Crystal record: In4VO8 (C2/m)

In4VO8 was built from Ga4VO8 (C2/m; itself a constructed crystal) by replacing Ga by In.

How was it computed?
r2SCAN: meta-GGA DFT (VASP), gave the structure
PBEsol: plane-wave DFT (VASP), relaxed for itself
PET-OMat-S: machine-learned potential, relaxed for itself
OFR2: meta-GGA DFT (VASP), at the r2SCAN geometry

Computing times, on virtual CPUs of a shared AMD EPYC server
Method | k-points | One run
r2SCAN (VASP) | 10×10×10 | not given
PBEsol (VASP) | 10×10×10 | not given
OFR2 (VASP) | 10×10×10 | not given
PET-OMat-S | n/a | under 1 s on 1 CPU
PBEsol+DMFT (w2dynamics) | 12×12×12 | 19 min on 16 CPUs
One run is the wall time to compute the 13-atom cell from scratch, at fixed geometry with those k-points, plus any analysis of its bands, orbitals and charges, which differs between methods. DMFT's k-points and times are for primitive cells, which can have fewer atoms, and one run covers its bands and all the iterations of its loop.

OFR2 is an orbital-free form of r2SCAN, made for metals, which takes the density's Laplacian in place of the kinetic energy density. OFR2 typically makes a semiconductor's gap 1.0 eV too narrow. The density of states is a broadened average over interpolated bands, and can be 20% or more from the value at the Fermi level itself. The spins were started parallel, and another order may lie lower.

Where are the atoms?
Monoclinic, C2/m (No. 12), with a = 13.426 Å, b = 3.286 Å, c = 10.210 Å, β = 126.7°
O 4i (0.1172, 0, 0.7005), 4i (0.1482, 0, 0.2067), 4i (0.3531, 0, 0.5385), 4i (0.4448, 0, 0.0608)
V 2a (0, 0, 0)
In 4i (0.2435, 0, 0.6404), 4i (0.4560, 0, 0.2683)

What does the calculation predict?
Property | Method and value
Band gap (eV) | r2SCAN gives 0.69, PBEsol gives 0.00, OFR2 gives 0.15
Formation energy (eV/atom) | r2SCAN gives −1.939, PBEsol gives −1.730
Spin moment per atom (μB) | r2SCAN gives 0.08, PBEsol gives 0.07, OFR2 gives 0.08
Volume per atom (Å³) | r2SCAN gives 13.88, PBEsol gives 13.91, PET-OMat-S gives 14.47
Bulk modulus (GPa) | PET-OMat-S gives 131
Density of states within 0.4 eV of E_F (states/eV per atom) | PBEsol gives 0.13

In r2SCAN the valence edge is mainly V d; the conduction edge is mainly In s and O s. Dynamical mean-field theory (PBEsol+DMFT in w2dynamics; U = 5.8 eV and J = 0.64 eV on V d; a static U of 8 eV on O p) describes the paramagnet at 600 K. Such results depend on U and J, and a gap is typically 0.6 eV off. The paramagnet is an insulator, whose states are 88% V d just below the gap and 81% just above. It has a gap of about 0.8 eV and unscreened d moments of up to 1.0 μB.

What is known of its stability?
At 0 K, PET-OMat-S finds no imaginary vibration in a supercell of 52 atoms.